Relaxed surfaces of TiInSBr5 (P-1)

Miller indices refer to the conventional cell with roughly a = 6.5 Å, b = 11.4 Å, c = 6.5 Å, alpha = 90.0°, beta = 108.5°, gamma = 90.0°. A slab's termination, or an adsorbate's site, needn't be the most stable one. Unless it was free, the lattice is the bulk crystal's, which may come from another functional.

A (001) slab (20 Br, 4 In, 4 S and 4 Ti atoms), relaxed in r2SCAN+rVV10:
32
Lattice="6.4831 0 0 0.0002 11.3777 0 0 0 24.0022" pbc="T T F"
Br 0.541 4.813 7.299
Br 3.766 6.578 7.28
Br 3.938 2.667 7.392
Br 0.656 8.716 7.381
Br 3.709 10.571 7.472
S 0.46 0.759 7.565
In 4.852 4.677 8.85
Ti 5.098 0.758 8.874
In 1.629 6.705 8.881
Ti 1.401 10.618 8.973
S 6.044 10.622 10.291
Br 2.799 0.797 10.375
Br 5.82 2.699 10.424
Br 2.693 4.783 10.421
Br 5.919 6.593 10.405
Br 2.559 8.676 10.405
Br 1.802 2.715 13.597
Br 4.926 4.798 13.598
Br 1.668 6.608 13.581
Br 5.025 8.692 13.578
Br 1.563 10.594 13.627
S 4.801 0.769 13.712
Ti 2.96 0.773 15.03
In 2.732 4.686 15.121
Ti 5.747 10.633 15.128
In 5.993 6.714 15.152
S 3.901 10.632 16.437
Br 0.652 0.82 16.53
Br 3.706 2.675 16.621
Br 0.423 8.724 16.61
Br 0.595 4.813 16.722
Br 3.82 6.578 16.703

A (001) slab with H added as an adsorbate (20 Br, 1 H, 4 In, 4 S and 4 Ti atoms, net moment 1 μB), relaxed in r2SCAN+rVV10 with the first 16 atoms held:
33
Lattice="6.4831 0 0 0.0002 11.3777 0 0 0 24.0022" pbc="T T F"
Br 0.541 4.813 6.049
Br 3.766 6.578 6.03
Br 3.938 2.667 6.142
Br 0.656 8.716 6.131
Br 3.709 10.571 6.222
S 0.46 0.759 6.315
Ti 5.098 0.758 7.624
In 4.852 4.677 7.6
In 1.629 6.705 7.631
Ti 1.401 10.618 7.723
S 6.044 10.622 9.041
Br 2.799 0.797 9.125
Br 5.82 2.699 9.174
Br 2.693 4.783 9.171
Br 5.919 6.593 9.155
Br 2.559 8.676 9.155
S 4.79 0.727 12.323
Br 1.776 2.713 12.334
Br 1.684 6.603 12.339
Br 4.943 4.779 12.366
Br 4.977 8.66 12.379
Br 1.577 10.542 12.402
Ti 3.009 0.815 13.676
Ti 5.805 10.685 13.836
In 2.743 4.664 13.857
In 6.013 6.715 13.916
H 3.234 9.408 14.916
Br 0.551 0.861 15.289
S 3.834 10.567 15.271
Br 3.731 2.607 15.352
Br 0.434 8.708 15.387
Br 0.626 4.783 15.465
Br 3.847 6.517 15.489

A (001) slab with H added as an adsorbate (20 Br, 1 H, 4 In, 4 S and 4 Ti atoms, net moment 1 μB), relaxed in r2SCAN+rVV10 with the first 16 atoms held:
33
Lattice="6.4831 0 0 0.0002 11.3777 0 0 0 24.0022" pbc="T T F"
Br 0.541 4.813 6.049
Br 3.766 6.578 6.03
Br 3.938 2.667 6.142
Br 0.656 8.716 6.131
Br 3.709 10.571 6.222
S 0.46 0.759 6.315
Ti 5.098 0.758 7.624
In 4.852 4.677 7.6
In 1.629 6.705 7.631
Ti 1.401 10.618 7.723
S 6.044 10.622 9.041
Br 2.799 0.797 9.125
Br 5.82 2.699 9.174
Br 2.693 4.783 9.171
Br 5.919 6.593 9.155
Br 2.559 8.676 9.155
Br 1.769 2.708 12.344
Br 4.871 4.84 12.333
S 4.836 0.791 12.398
Br 1.607 6.609 12.354
Br 4.962 8.731 12.368
Br 1.631 10.517 12.401
H 5.442 1.953 12.728
Ti 2.873 0.693 13.843
In 2.678 4.662 13.878
In 5.95 6.717 13.94
Ti 5.668 10.561 14.015
Br 0.608 0.847 15.278
Br 3.718 2.682 15.34
Br 3.769 6.585 15.449
Br 0.425 8.702 15.406
S 3.884 10.64 15.352
Br 0.547 4.794 15.484

A (001) slab (20 Br, 4 In, 4 S and 4 Ti atoms), relaxed in HSE06+D4 with the first 16 atoms held:
32
Lattice="6.4831 0 0 0.0002 11.3777 0 0 0 24.0022" pbc="T T F"
Br 0.541 4.813 6.049
Br 3.766 6.578 6.03
Br 3.938 2.667 6.142
Br 0.656 8.716 6.131
Br 3.709 10.571 6.222
S 0.46 0.759 6.315
Ti 5.098 0.758 7.624
In 4.852 4.677 7.6
In 1.629 6.705 7.631
Ti 1.401 10.618 7.723
S 6.044 10.622 9.041
Br 2.799 0.797 9.125
Br 5.82 2.699 9.174
Br 2.693 4.783 9.171
Br 5.919 6.593 9.155
Br 2.559 8.676 9.155
Br 1.668 6.607 12.346
Br 5.033 8.701 12.339
Br 1.823 2.709 12.358
Br 4.928 4.811 12.358
Br 1.549 10.603 12.392
S 4.786 0.758 12.472
Ti 2.961 0.766 13.783
In 2.735 4.685 13.866
In 5.995 6.72 13.906
Ti 5.739 10.637 13.875
S 3.901 10.63 15.171
Br 0.652 0.813 15.269
Br 3.694 2.664 15.36
Br 3.826 6.571 15.443
Br 0.406 8.734 15.356
Br 0.604 4.819 15.459

A (001) slab with H added as an adsorbate (20 Br, 1 H, 4 In, 4 S and 4 Ti atoms, net moment 1 μB), relaxed in HSE06+D4 with the first 16 atoms held:
33
Lattice="6.4831 0 0 0.0002 11.3777 0 0 0 24.0022" pbc="T T F"
Br 0.541 4.813 6.049
Br 3.766 6.578 6.03
Br 3.938 2.667 6.142
Br 0.656 8.716 6.131
Br 3.709 10.571 6.222
S 0.46 0.759 6.315
Ti 5.098 0.758 7.624
In 4.852 4.677 7.6
In 1.629 6.705 7.631
Ti 1.401 10.618 7.723
S 6.044 10.622 9.041
Br 2.799 0.797 9.125
Br 5.82 2.699 9.174
Br 2.693 4.783 9.171
Br 5.919 6.593 9.155
Br 2.559 8.676 9.155
S 4.736 0.762 12.438
Br 1.764 2.722 12.362
Br 4.916 4.773 12.378
Br 1.668 6.599 12.361
Br 4.95 8.624 12.382
Br 1.599 10.564 12.398
Ti 2.959 0.841 13.694
In 2.743 4.686 13.884
In 5.985 6.723 13.906
Ti 5.883 10.605 13.875
H 3.213 9.567 14.911
Br 0.672 0.859 15.3
S 3.874 10.668 15.323
Br 3.736 2.645 15.355
Br 0.439 8.701 15.406
Br 0.614 4.805 15.455
Br 3.851 6.526 15.506
